Relaxed structures from a DFT study of interstitial P in Ta2O5 (C2/c)

They can include metastable forms and reference structures, such as a clean host or a free molecule. Learned potentials proposed many of the starting structures, and made any amorphous part.

A periodic cell (O50PTa20, charge -3), relaxed in HSE06:
71
Lattice="6.4114 -7.3006 0.0282 -7.7548 -2.4335 5.341 -5.068 -7.3006 -5.3974" pbc="T T T"
Ta -0.724 -13.439 -4.168
O -5.362 -6.822 -4.061
Ta -3.572 -10.963 -3.969
Ta -3.562 -6.171 -3.958
O -1.768 -14.974 -3.385
O -1.761 -10.104 -3.396
O -4.281 -9.498 -2.829
O 2.17 -12.007 -2.721
O -0.77 -12.447 -2.613
O -7.152 -9.995 -2.645
O -1.05 -7.574 -2.605
O -6.031 -12.585 -2.132
O -3.308 -11.848 -2.024
O 3.178 -9.448 -2.026
O -3.366 -6.97 -1.987
Ta -1.426 -10.973 -1.466
Ta -7.86 -8.493 -1.487
Ta -1.406 -6.167 -1.484
O -6.074 -7.838 -1.386
O 0.373 -5.47 -1.416
O 0.354 -10.331 -1.312
Ta -4.299 -8.535 -1.261
Ta 2.196 -6.028 -1.254
Ta -4.506 -13.263 -1.218
Ta 2.157 -10.987 -1.206
O -8.907 -11.816 -0.804
O -2.394 -14.307 -0.686
O -2.431 -9.429 -0.702
O 3.933 -7.076 -0.662
O -2.451 -4.551 -0.681
O -4.902 -14.916 -0.137
O -7.98 -14.576 -0.07
O -4.943 -9.969 -0.126
O 1.462 -7.547 -0.125
O -4.945 -5.155 -0.114
O 1.501 -2.692 -0.137
O -7.834 -9.526 0.042
O -1.367 -11.943 0.08
O -1.438 -7.063 0.125
O -1.447 -2.192 0.088
P -6.507 -12.704 0.567
O -3.8 -12.501 0.591
O -10.357 -10.105 0.598
O -3.928 -7.644 0.668
O 2.441 -5.23 0.714
O -3.936 -2.762 0.659
Ta -8.364 -11.074 1.119
O -0.267 -4.287 1.117
Ta -8.523 -6.124 1.166
Ta -2.071 -3.705 1.23
O -0.317 -9.207 1.349
Ta -2.11 -8.558 1.252
O -6.724 -6.813 1.298
Ta -5.019 -10.978 1.448
Ta -4.963 -6.126 1.444
Ta 1.451 -8.475 1.452
O -3.038 -10.141 1.961
O -9.539 -7.637 1.952
O -3.16 -5.193 1.972
O -6.805 -10.952 2.188
O -5.323 -9.237 2.489
O -5.665 -4.598 2.512
O 0.82 -7.096 2.671
O -2.144 -7.589 2.799
O -8.491 -5.179 2.753
O -4.592 -2.127 3.332
O -4.614 -6.861 3.383
Ta -2.772 -10.991 3.89
Ta -2.678 -5.984 3.904
O -1.012 -10.255 4.02
Ta -5.639 -3.632 4.073

A periodic cell (O50PTa20, charge +2, net moment 1 μB), relaxed in HSE06:
71
Lattice="6.4114 -7.3006 0.0282 -7.7548 -2.4335 5.341 -5.068 -7.3006 -5.3974" pbc="T T T"
Ta -0.847 -13.315 -4.175
O -5.683 -7.049 -4.117
Ta -3.625 -10.998 -3.904
Ta -4.023 -7.824 -3.805
O -1.857 -14.869 -3.373
O -1.8 -9.967 -3.34
O 2.154 -11.73 -2.918
O -7.178 -9.899 -2.672
O -4.348 -9.472 -2.734
O -0.699 -7.477 -2.655
O -0.793 -12.358 -2.609
O -3.277 -11.767 -2.045
O 3.161 -9.36 -1.978
O -3.172 -7.197 -2.045
Ta -1.391 -10.836 -1.482
Ta -7.834 -8.427 -1.484
O -6.071 -12.63 -1.397
O 0.383 -10.198 -1.354
Ta -1.434 -6.103 -1.448
O 0.311 -5.353 -1.387
Ta -4.291 -13.295 -1.279
O -6.093 -7.726 -1.302
Ta 2.1 -6.043 -1.333
Ta 2.15 -10.884 -1.178
Ta -4.358 -8.476 -1.026
O -2.459 -14.222 -0.691
O -8.907 -11.866 -0.741
O 3.907 -6.924 -0.701
O -2.472 -4.546 -0.728
O -2.435 -9.403 -0.625
O -4.949 -5.118 -0.185
O -4.979 -10.04 -0.12
O 1.43 -7.497 -0.139
O -4.96 -14.646 0.005
O -7.744 -9.502 0.004
O -7.835 -14.33 0.076
O -1.369 -11.852 0.085
O -1.428 -7.038 0.105
O -1.45 -2.18 0.072
O 1.326 -2.27 0.24
O -10.137 -10.017 0.513
O -3.873 -12.424 0.638
O 2.413 -5.111 0.626
O -3.952 -2.733 0.614
O -3.93 -7.601 0.722
Ta -8.407 -10.928 1.159
Ta -8.441 -5.954 1.157
Ta -2.107 -3.634 1.229
O -6.687 -11.719 1.304
Ta -2.051 -8.549 1.262
O -6.728 -6.77 1.314
O -0.317 -4.323 1.321
O -0.295 -9.214 1.373
Ta 1.46 -8.435 1.418
P -11.203 -7.797 1.431
Ta -4.968 -6.044 1.417
Ta -4.944 -10.994 1.459
O -9.681 -7.509 1.911
O -3.103 -10.034 2.02
O -3.129 -5.16 1.988
O -5.655 -9.454 2.483
O -5.649 -4.602 2.547
O 0.746 -7.01 2.596
O -8.495 -5.049 2.747
O -2.094 -7.535 2.801
O -4.626 -6.939 3.324
O -4.607 -2.064 3.312
Ta -2.75 -10.871 3.927
Ta -2.754 -6.069 3.896
Ta -5.55 -3.553 4.043
O -0.959 -10.192 4.094

A periodic cell (O50PTa20, charge -2, net moment 1 μB), relaxed in HSE06:
71
Lattice="6.4114 -7.3006 0.0282 -7.7548 -2.4335 5.341 -5.068 -7.3006 -5.3974" pbc="T T T"
Ta -0.769 -13.318 -4.129
O -5.419 -6.779 -4.079
Ta -3.647 -6.105 -4.001
Ta -3.645 -10.976 -3.94
O -1.724 -14.921 -3.369
O -1.814 -10.039 -3.375
O -4.366 -9.463 -2.882
O 2.173 -11.938 -2.835
O -0.789 -12.394 -2.56
O -7.201 -10 -2.616
O -0.793 -7.581 -2.592
O -3.325 -6.971 -2.051
O -3.29 -11.759 -2.004
O 3.116 -9.4 -1.998
O 0.438 -10.226 -1.651
Ta -1.412 -10.806 -1.453
Ta -7.872 -8.518 -1.458
Ta -1.458 -6.095 -1.464
O -6.061 -12.7 -1.421
O -6.13 -7.773 -1.378
Ta -4.261 -13.325 -1.266
Ta 2.123 -10.932 -1.287
Ta -4.355 -8.485 -1.327
Ta 2.101 -6.075 -1.275
O 0.322 -5.4 -1.323
O -2.59 -9.329 -0.816
O -2.483 -14.3 -0.676
O -8.848 -11.843 -0.715
O 3.969 -6.945 -0.657
O -2.444 -4.543 -0.712
O -4.967 -14.871 -0.185
O -5.002 -9.999 -0.172
O 1.522 -7.574 -0.152
O -4.973 -5.12 -0.161
O 1.459 -2.707 -0.099
O -7.853 -14.306 0.091
O -1.579 -12.026 0.055
O -7.852 -9.465 0.103
O -1.519 -7.076 0.063
O -1.455 -2.171 0.096
O -10.359 -10.077 0.619
O -4.022 -7.679 0.629
O -3.926 -2.781 0.624
O -4.002 -12.521 0.684
O 2.456 -5.199 0.694
P -0.712 -10.603 0.902
Ta -8.518 -10.99 1.184
Ta -2.162 -8.619 1.151
Ta -8.559 -6.166 1.245
Ta -2.118 -3.653 1.208
O -6.767 -11.672 1.258
O -6.756 -6.755 1.326
O -0.341 -4.361 1.321
Ta -4.995 -10.95 1.396
Ta 1.586 -8.47 1.447
Ta -4.946 -6.124 1.386
O -0.243 -8.773 1.492
O -9.556 -7.696 1.933
O -3.109 -5.222 1.956
O -3.324 -10.05 2.06
O -5.754 -9.487 2.525
O 0.947 -6.915 2.565
O -5.55 -4.707 2.629
O -2.181 -7.62 2.803
O -8.594 -5.152 2.782
O -4.624 -6.995 3.333
O -4.601 -2.103 3.339
Ta -2.742 -6.146 3.846
Ta -2.796 -10.914 3.902
O -0.986 -10.302 4.007
Ta -5.603 -3.667 4.122

A periodic cell (O50PTa20, charge +5), relaxed in DD-RSH-CAM:
71
Lattice="6.4114 -7.3006 0.0282 -7.7548 -2.4335 5.341 -5.068 -7.3006 -5.3974" pbc="T T T"
Ta -0.811 -13.349 -4.132
Ta -3.708 -10.957 -3.973
O -5.436 -6.737 -4.045
Ta -3.677 -6.151 -3.933
O -1.798 -10.013 -3.366
O -1.804 -14.885 -3.321
O -4.28 -9.462 -2.819
O 2.187 -11.901 -2.723
O -0.704 -12.311 -2.593
O -7.21 -9.916 -2.497
O -0.447 -7.686 -2.416
O -3.139 -6.958 -2.057
O -3.3 -11.822 -2.031
O 3.094 -9.37 -1.991
Ta -1.491 -5.819 -1.584
Ta -1.646 -11.018 -1.523
Ta -7.759 -8.409 -1.368
O -6.062 -12.679 -1.329
Ta -4.251 -8.504 -1.267
O -6.015 -7.756 -1.296
Ta 2.21 -5.947 -1.302
O 0.32 -5.43 -1.313
Ta -4.329 -13.428 -1.185
Ta 2.168 -10.91 -1.209
O 0.148 -9.765 -1.214
P -0.026 -8.227 -1.045
O -8.84 -11.824 -0.696
O -2.506 -9.439 -0.675
O -2.489 -4.481 -0.666
O -2.441 -14.213 -0.646
O 3.841 -6.969 -0.624
O 1.263 -7.759 -0.376
O -1.126 -7.456 -0.24
O -5.036 -4.98 -0.151
O -4.944 -14.873 -0.097
O -4.949 -9.914 -0.108
O 1.445 -2.715 -0.141
O -7.93 -14.363 0.016
O -1.413 -11.819 0.118
O -7.889 -9.416 0.156
O -1.481 -2.139 0.161
O -3.938 -12.455 0.649
O -10.371 -10.076 0.645
O -3.784 -7.511 0.612
O 2.393 -5.232 0.686
O -3.946 -2.709 0.691
Ta -8.54 -11.046 1.021
Ta -8.463 -5.956 1.18
O -6.763 -11.633 1.292
Ta -2.178 -8.613 1.28
O -6.713 -6.684 1.31
O -0.391 -4.298 1.343
Ta -5.002 -10.935 1.398
O -0.302 -9.134 1.375
Ta -4.95 -6.007 1.383
Ta -2.15 -3.548 1.357
Ta 1.475 -8.577 1.714
O -3.122 -10.058 2.026
O -9.448 -7.654 1.992
O -3.129 -5.14 2.012
O -5.579 -9.438 2.55
O 0.797 -6.985 2.578
O -5.606 -4.577 2.555
O -2.091 -7.512 2.735
O -8.592 -5.121 2.802
O -4.619 -6.924 3.276
O -4.667 -2.082 3.377
Ta -2.72 -6.084 3.873
Ta -2.837 -10.958 3.97
O -1.062 -10.251 4.031
Ta -5.753 -3.663 4.122

A periodic cell (O50PTa20, charge +4, net moment 1 μB), relaxed in DD-RSH-CAM:
71
Lattice="6.4114 -7.3006 0.0282 -7.7548 -2.4335 5.341 -5.068 -7.3006 -5.3974" pbc="T T T"
Ta -0.782 -13.406 -4.081
Ta -3.614 -10.893 -3.989
O -5.39 -6.767 -4.014
Ta -3.573 -6.326 -3.873
O -1.775 -10.077 -3.353
O -1.765 -14.905 -3.334
O 1.968 -11.633 -3.121
O -4.241 -9.441 -2.851
O -7.224 -10.029 -2.636
O -0.817 -7.57 -2.644
O -0.826 -12.432 -2.537
O -3.313 -11.841 -2.08
O 3.115 -9.362 -1.964
O -3.343 -6.9 -2.034
Ta -7.832 -8.61 -1.5
Ta -1.399 -6.05 -1.48
Ta -4.118 -13.392 -1.367
Ta -1.451 -10.934 -1.432
O -6.093 -7.893 -1.356
O 0.327 -10.305 -1.293
O 0.349 -5.385 -1.33
Ta 2.127 -10.896 -1.214
Ta -4.32 -8.565 -1.237
Ta 2.135 -6.025 -1.206
O -6.018 -12.843 -0.916
O -2.569 -14.334 -0.655
O -8.891 -11.857 -0.719
O -2.458 -9.387 -0.695
O -2.464 -4.524 -0.745
O 4.029 -6.884 -0.649
O -4.937 -5.169 -0.264
O 1.458 -2.7 -0.161
O -4.946 -10.024 -0.143
O 1.526 -7.509 -0.065
O -5.135 -14.718 0.073
O -1.747 -11.951 0.089
O -7.828 -9.572 0.076
O -1.46 -7.014 0.081
O -1.468 -2.183 0.126
O -7.48 -14.098 0.367
O -10.343 -10.106 0.6
O -3.949 -7.644 0.626
O 2.59 -5.122 0.64
O -3.987 -2.782 0.57
P -6.002 -13.43 0.703
O -4.39 -12.625 0.768
Ta -8.494 -11.021 1.183
Ta -2.066 -8.454 1.194
Ta -2.069 -3.711 1.203
O -6.65 -11.934 1.275
O -0.324 -9.19 1.29
O -6.768 -6.745 1.287
Ta -8.506 -6.139 1.257
Ta -4.941 -6.086 1.334
Ta 1.447 -8.559 1.42
O -0.313 -4.347 1.367
Ta -4.859 -10.763 1.533
O -3.172 -5.203 1.911
O -3.135 -10.042 1.999
O -9.603 -7.656 1.987
O -5.634 -4.615 2.46
O -5.764 -9.49 2.564
O 0.732 -7.062 2.555
O -8.599 -5.104 2.746
O -2.092 -7.539 2.785
O -4.659 -6.997 3.269
O -4.626 -2.112 3.304
Ta -2.852 -6.089 3.839
Ta -2.75 -10.928 3.976
O -0.981 -10.286 4.031
Ta -5.623 -3.689 4.008

A periodic cell (O50PTa20, charge +3), relaxed in DD-RSH-CAM:
71
Lattice="6.4114 -7.3006 0.0282 -7.7548 -2.4335 5.341 -5.068 -7.3006 -5.3974" pbc="T T T"
Ta -0.847 -13.313 -4.194
O -5.662 -7.03 -4.138
Ta -3.607 -10.979 -3.899
Ta -3.989 -7.77 -3.839
O -1.843 -14.862 -3.369
O -1.793 -9.96 -3.341
O 2.177 -11.723 -2.902
O -7.193 -9.895 -2.682
O -4.344 -9.369 -2.737
O -0.787 -7.479 -2.691
O -0.822 -12.352 -2.636
O -3.301 -11.734 -2.053
O -3.318 -7.211 -2.051
O 3.169 -9.374 -1.976
Ta -1.38 -10.845 -1.496
Ta -7.834 -8.433 -1.49
Ta -1.446 -6.115 -1.458
O -6.07 -12.669 -1.396
O 0.387 -10.23 -1.353
O 0.288 -5.406 -1.382
Ta -4.282 -13.291 -1.274
O -6.061 -7.804 -1.312
Ta 2.099 -6.056 -1.33
Ta 2.151 -10.91 -1.143
Ta -4.373 -8.584 -0.937
O -2.445 -14.227 -0.688
O -8.909 -11.874 -0.733
O 3.903 -6.928 -0.695
O -2.47 -4.56 -0.719
O -2.457 -9.428 -0.61
O -4.936 -5.12 -0.166
O -5.002 -10.109 -0.107
O 1.446 -7.484 -0.12
O -4.945 -14.613 0.028
O -7.768 -9.512 -0.01
O -7.85 -14.341 0.056
O -1.375 -11.858 0.059
O -1.469 -7.07 0.074
O -1.458 -2.183 0.061
O 1.331 -2.243 0.264
O -10.152 -10.002 0.472
O -3.865 -12.415 0.643
O 2.411 -5.083 0.615
O -3.946 -2.726 0.607
O -3.954 -7.629 0.704
Ta -8.397 -10.943 1.137
Ta -8.429 -5.938 1.151
Ta -2.096 -3.627 1.229
O -6.687 -11.696 1.34
Ta -2.029 -8.559 1.263
O -6.721 -6.745 1.31
O -0.304 -4.275 1.341
O -0.281 -9.191 1.377
Ta 1.479 -8.426 1.425
P -11.176 -7.749 1.442
Ta -4.963 -6.043 1.434
Ta -4.928 -11.03 1.532
O -9.674 -7.485 1.922
O -3.111 -10.029 2.031
O -3.13 -5.158 1.993
O -5.649 -9.466 2.493
O -5.653 -4.614 2.54
O 0.777 -7.013 2.616
O -8.495 -5.028 2.732
O -2.107 -7.532 2.778
O -4.629 -6.952 3.311
O -4.595 -2.078 3.3
Ta -2.73 -10.875 3.935
Ta -2.75 -6.08 3.88
Ta -5.535 -3.569 4.024
O -0.94 -10.214 4.103

A periodic cell (O50PTa20, charge +1), relaxed in DD-RSH-CAM:
71
Lattice="6.4114 -7.3006 0.0282 -7.7548 -2.4335 5.341 -5.068 -7.3006 -5.3974" pbc="T T T"
Ta -0.83 -13.479 -4.109
O -5.432 -6.822 -4.029
Ta -3.596 -10.918 -3.948
Ta -3.657 -6.194 -3.794
O -1.78 -10.048 -3.353
O -1.772 -14.912 -3.338
O -4.276 -9.477 -2.818
O -0.772 -12.378 -2.654
O -7.205 -9.96 -2.592
O -0.793 -7.504 -2.584
O 2.136 -12.097 -2.423
O -3.29 -11.839 -2.043
O 3.131 -9.402 -2.006
O -3.272 -7.027 -1.985
O -6.148 -12.634 -1.685
Ta -1.424 -10.943 -1.443
Ta -7.868 -8.508 -1.435
Ta -1.447 -6.035 -1.416
Ta -4.317 -13.32 -1.291
O 0.321 -10.247 -1.321
O -6.086 -7.849 -1.341
O 0.341 -5.406 -1.315
Ta -4.324 -8.554 -1.233
Ta 2.119 -6.065 -1.212
Ta 2.106 -10.905 -1.114
O -2.518 -14.271 -0.694
O -8.848 -11.846 -0.713
O -2.47 -9.428 -0.675
O 3.992 -6.922 -0.657
O -2.419 -4.502 -0.615
O -4.983 -15.093 -0.344
O -4.96 -10.021 -0.123
O 1.508 -7.525 -0.071
O 1.476 -2.676 -0.102
O -7.522 -14.315 -0.015
O -5.026 -5.055 -0.011
O -1.444 -11.948 0.075
O -7.879 -9.47 0.097
O -1.472 -7.041 0.095
O -1.461 -2.115 0.113
P -6.015 -14.063 0.444
O -10.35 -10.108 0.623
O -3.984 -7.635 0.649
O 2.581 -5.142 0.646
O -3.902 -12.461 0.651
O -3.936 -2.719 0.711
Ta -8.559 -10.929 1.238
Ta -2.142 -8.521 1.214
Ta -8.59 -6.08 1.201
Ta -2.051 -3.574 1.222
O -6.753 -11.603 1.34
O -0.354 -9.191 1.328
O -6.821 -6.81 1.304
O -0.295 -4.284 1.304
Ta -5.081 -6.14 1.415
Ta -4.984 -10.935 1.469
Ta 1.389 -8.516 1.481
O -3.159 -5.154 1.924
O -3.139 -10.059 2.011
O -9.625 -7.613 1.974
O -5.613 -9.455 2.567
O 0.797 -7.015 2.556
O -5.622 -4.655 2.606
O -2.17 -7.55 2.744
O -8.552 -5.121 2.757
O -4.617 -6.96 3.331
O -4.627 -2.092 3.329
Ta -2.846 -5.913 3.65
Ta -2.783 -10.926 3.887
O -1.012 -10.282 3.999
Ta -5.647 -3.621 4.112

A periodic cell (O50PTa20, net moment 1 μB), relaxed in DD-RSH-CAM:
71
Lattice="6.4114 -7.3006 0.0282 -7.7548 -2.4335 5.341 -5.068 -7.3006 -5.3974" pbc="T T T"
Ta -0.777 -13.316 -4.137
O -5.423 -6.75 -4.079
Ta -3.661 -10.974 -3.953
Ta -3.656 -6.105 -3.989
O -1.743 -14.908 -3.365
O -1.813 -10.036 -3.369
O -4.353 -9.468 -2.866
O 2.166 -11.93 -2.811
O -0.814 -12.36 -2.603
O -7.214 -9.986 -2.63
O -0.815 -7.574 -2.598
O -3.32 -6.967 -2.059
O -3.293 -11.767 -2.015
O 3.12 -9.406 -2.007
Ta -1.48 -10.804 -1.502
O 0.38 -10.271 -1.497
Ta -7.879 -8.527 -1.462
Ta -1.455 -6.101 -1.463
O -6.071 -12.733 -1.407
O -6.134 -7.803 -1.376
O 0.317 -5.429 -1.356
Ta -4.274 -13.341 -1.262
Ta 2.133 -10.938 -1.278
Ta -4.359 -8.48 -1.338
Ta 2.11 -6.074 -1.272
O -2.588 -9.316 -0.813
O -2.476 -14.297 -0.67
O -8.847 -11.847 -0.705
O 3.957 -6.965 -0.67
O -2.457 -4.552 -0.706
O -4.978 -9.979 -0.155
O -4.951 -14.849 -0.15
O 1.502 -7.557 -0.135
O -4.955 -5.104 -0.122
O 1.466 -2.691 -0.085
O -1.498 -12.034 0.017
O -7.87 -14.332 0.056
O -7.866 -9.47 0.093
O -1.488 -7.079 0.065
O -1.47 -2.187 0.078
O -10.368 -10.065 0.61
O -3.983 -7.644 0.629
O -3.938 -2.758 0.635
O -3.948 -12.495 0.659
O 2.445 -5.191 0.676
P -0.72 -10.704 0.918
Ta -2.157 -8.574 1.141
Ta -8.512 -10.973 1.181
Ta -8.572 -6.189 1.235
Ta -2.135 -3.658 1.221
O -6.753 -11.635 1.294
O -6.757 -6.735 1.324
O -0.356 -4.336 1.316
Ta -4.977 -10.941 1.39
Ta -4.954 -6.12 1.398
O -0.242 -8.884 1.497
Ta 1.589 -8.44 1.452
O -3.23 -10.062 2.016
O -9.545 -7.681 1.956
O -3.115 -5.213 1.972
O -5.676 -9.488 2.538
O 0.92 -6.935 2.576
O -5.525 -4.703 2.644
O -2.189 -7.595 2.745
O -8.597 -5.137 2.725
O -4.629 -7.003 3.321
O -4.612 -2.104 3.338
Ta -2.807 -10.931 3.92
Ta -2.759 -6.127 3.854
O -0.998 -10.334 3.978
Ta -5.606 -3.661 4.132

A periodic cell (O50PTa20, charge -1), relaxed in DD-RSH-CAM:
71
Lattice="6.4114 -7.3006 0.0282 -7.7548 -2.4335 5.341 -5.068 -7.3006 -5.3974" pbc="T T T"
Ta -0.773 -13.322 -4.127
O -5.415 -6.741 -4.082
Ta -3.64 -6.097 -4
Ta -3.643 -10.973 -3.935
O -1.737 -14.916 -3.369
O -1.811 -10.031 -3.37
O -4.352 -9.467 -2.862
O 2.198 -11.943 -2.818
O -0.801 -12.391 -2.575
O -7.22 -9.992 -2.635
O -0.812 -7.575 -2.605
O -3.315 -6.977 -2.061
O -3.29 -11.765 -2.014
O 3.117 -9.404 -2
O 0.442 -10.251 -1.656
Ta -1.409 -10.808 -1.47
Ta -7.879 -8.523 -1.466
Ta -1.461 -6.109 -1.457
O -6.065 -12.742 -1.417
O -6.129 -7.816 -1.379
Ta -4.257 -13.329 -1.269
Ta 2.13 -10.932 -1.289
Ta -4.345 -8.488 -1.326
Ta 2.104 -6.079 -1.27
O 0.315 -5.433 -1.336
O -2.584 -9.333 -0.803
O -2.471 -14.297 -0.669
O -8.854 -11.848 -0.712
O 3.959 -6.958 -0.658
O -2.438 -4.556 -0.702
O -4.945 -14.857 -0.166
O -4.977 -9.987 -0.152
O 1.521 -7.569 -0.139
O -4.953 -5.112 -0.143
O 1.472 -2.696 -0.08
O -1.585 -12.011 0.046
O -7.879 -14.322 0.072
O -7.872 -9.472 0.081
O -1.517 -7.087 0.059
O -1.468 -2.179 0.086
O -10.364 -10.069 0.606
O -4.015 -7.653 0.63
O -3.923 -2.773 0.618
O -3.989 -12.507 0.678
O 2.447 -5.194 0.689
P -0.721 -10.606 0.891
Ta -8.52 -10.981 1.179
Ta -2.164 -8.615 1.16
Ta -8.569 -6.151 1.241
Ta -2.128 -3.659 1.212
O -6.761 -11.632 1.259
O -6.759 -6.723 1.319
O -0.345 -4.33 1.325
Ta -4.988 -10.943 1.399
Ta 1.583 -8.464 1.446
Ta -4.955 -6.117 1.386
O -0.247 -8.783 1.483
O -9.533 -7.68 1.944
O -3.114 -5.221 1.969
O -3.302 -10.051 2.065
O -5.727 -9.492 2.546
O 0.952 -6.93 2.58
O -5.534 -4.705 2.638
O -2.198 -7.617 2.787
O -8.612 -5.148 2.763
O -4.64 -7.006 3.32
O -4.615 -2.11 3.331
Ta -2.804 -10.924 3.919
Ta -2.751 -6.147 3.85
O -0.997 -10.332 3.999
Ta -5.605 -3.673 4.128

A periodic cell (O50PTa20, charge -3), relaxed in DD-RSH-CAM:
71
Lattice="6.4114 -7.3006 0.0282 -7.7548 -2.4335 5.341 -5.068 -7.3006 -5.3974" pbc="T T T"
Ta -0.729 -13.432 -4.174
O -5.362 -6.781 -4.063
Ta -3.573 -10.958 -3.961
Ta -3.556 -6.161 -3.953
O -1.765 -14.968 -3.378
O -1.769 -10.096 -3.386
O -4.269 -9.505 -2.81
O 2.188 -12.01 -2.708
O -7.163 -9.995 -2.661
O -0.785 -12.439 -2.63
O -1.055 -7.567 -2.618
O -6.024 -12.629 -2.123
O -3.307 -11.855 -2.029
O 3.173 -9.45 -2.031
O -3.364 -6.98 -1.997
Ta -1.429 -10.975 -1.472
Ta -7.862 -8.504 -1.494
Ta -1.408 -6.171 -1.492
O -6.072 -7.872 -1.387
O 0.373 -5.501 -1.41
O 0.353 -10.355 -1.325
Ta -4.294 -8.538 -1.254
Ta -4.497 -13.272 -1.219
Ta 2.157 -10.991 -1.204
Ta 2.199 -6.033 -1.247
O -8.915 -11.828 -0.796
O -2.377 -14.324 -0.674
O -2.431 -9.437 -0.694
O 3.937 -7.081 -0.652
O -2.451 -4.557 -0.677
O -4.885 -14.906 -0.124
O -7.996 -14.578 -0.084
O -4.927 -9.961 -0.109
O 1.478 -7.536 -0.103
O -4.931 -5.142 -0.099
O 1.506 -2.686 -0.118
O -7.846 -9.544 0.022
O -1.379 -11.95 0.062
O -1.454 -7.07 0.105
O -1.461 -2.2 0.067
P -6.515 -12.707 0.572
O -3.799 -12.501 0.581
O -10.366 -10.093 0.588
O -3.939 -2.754 0.649
O -3.93 -7.635 0.662
O 2.439 -5.217 0.708
Ta -8.375 -11.066 1.119
O -0.275 -4.26 1.144
Ta -2.115 -8.55 1.248
Ta -8.526 -6.119 1.156
Ta -2.078 -3.695 1.217
O -0.318 -9.171 1.349
O -6.72 -6.776 1.301
Ta -5.017 -10.972 1.453
Ta 1.456 -8.472 1.46
Ta -4.957 -6.116 1.452
O -3.033 -10.13 1.969
O -9.535 -7.631 1.957
O -3.154 -5.184 1.979
O -6.807 -10.93 2.162
O -5.314 -9.25 2.512
O -5.651 -4.602 2.527
O 0.841 -7.106 2.687
O -8.509 -5.17 2.735
O -2.16 -7.584 2.786
O -4.591 -2.137 3.324
O -4.618 -6.87 3.373
Ta -2.776 -10.993 3.879
Ta -2.683 -5.99 3.9
O -1.011 -10.293 4.019
Ta -5.632 -3.641 4.083

A periodic cell (O50PTa20, charge +2, net moment 1 μB), relaxed in DD-RSH-CAM:
71
Lattice="6.4114 -7.3006 0.0282 -7.7548 -2.4335 5.341 -5.068 -7.3006 -5.3974" pbc="T T T"
Ta -0.849 -13.32 -4.18
O -5.682 -7.036 -4.111
Ta -3.622 -10.994 -3.902
Ta -4.029 -7.816 -3.802
O -1.859 -14.867 -3.364
O -1.799 -9.965 -3.335
O 2.174 -11.73 -2.908
O -7.192 -9.891 -2.688
O -4.332 -9.467 -2.736
O -0.717 -7.471 -2.673
O -0.81 -12.351 -2.629
O -3.282 -11.769 -2.053
O 3.163 -9.365 -1.986
O -3.177 -7.204 -2.045
Ta -1.391 -10.841 -1.492
Ta -7.84 -8.433 -1.487
Ta -1.439 -6.11 -1.456
O -6.07 -12.666 -1.393
O 0.385 -10.231 -1.357
O 0.31 -5.388 -1.388
Ta -4.286 -13.294 -1.273
O -6.097 -7.762 -1.301
Ta 2.103 -6.05 -1.324
Ta 2.155 -10.886 -1.173
Ta -4.355 -8.482 -1.028
O -2.459 -14.228 -0.685
O -8.908 -11.877 -0.733
O 3.907 -6.934 -0.694
O -2.471 -4.549 -0.724
O -2.434 -9.411 -0.623
O -4.932 -5.105 -0.166
O -4.967 -10.03 -0.104
O 1.444 -7.488 -0.116
O -4.944 -14.625 0.029
O -7.764 -9.514 -0.012
O -7.85 -14.346 0.059
O -1.383 -11.858 0.063
O -1.444 -7.045 0.086
O -1.46 -2.184 0.058
O 1.333 -2.261 0.258
O -10.144 -10.03 0.515
O -3.871 -12.412 0.632
O 2.411 -5.102 0.622
O -3.95 -2.724 0.606
O -3.936 -7.594 0.708
Ta -8.441 -5.945 1.148
Ta -8.412 -10.928 1.155
Ta -2.108 -3.628 1.223
O -6.685 -11.686 1.306
Ta -2.058 -8.542 1.252
O -6.724 -6.732 1.311
O -0.316 -4.292 1.324
O -0.3 -9.179 1.371
Ta 1.461 -8.433 1.427
P -11.19 -7.783 1.438
Ta -4.961 -6.039 1.424
Ta -4.94 -10.986 1.465
O -9.678 -7.497 1.916
O -3.102 -10.024 2.027
O -3.126 -5.15 1.997
O -5.641 -9.464 2.504
O 0.762 -7.018 2.618
O -5.632 -4.611 2.566
O -8.506 -5.038 2.728
O -2.11 -7.526 2.78
O -4.627 -6.949 3.316
O -4.61 -2.075 3.31
Ta -2.751 -10.877 3.92
Ta -2.758 -6.077 3.892
O -0.957 -10.226 4.095
Ta -5.546 -3.561 4.053
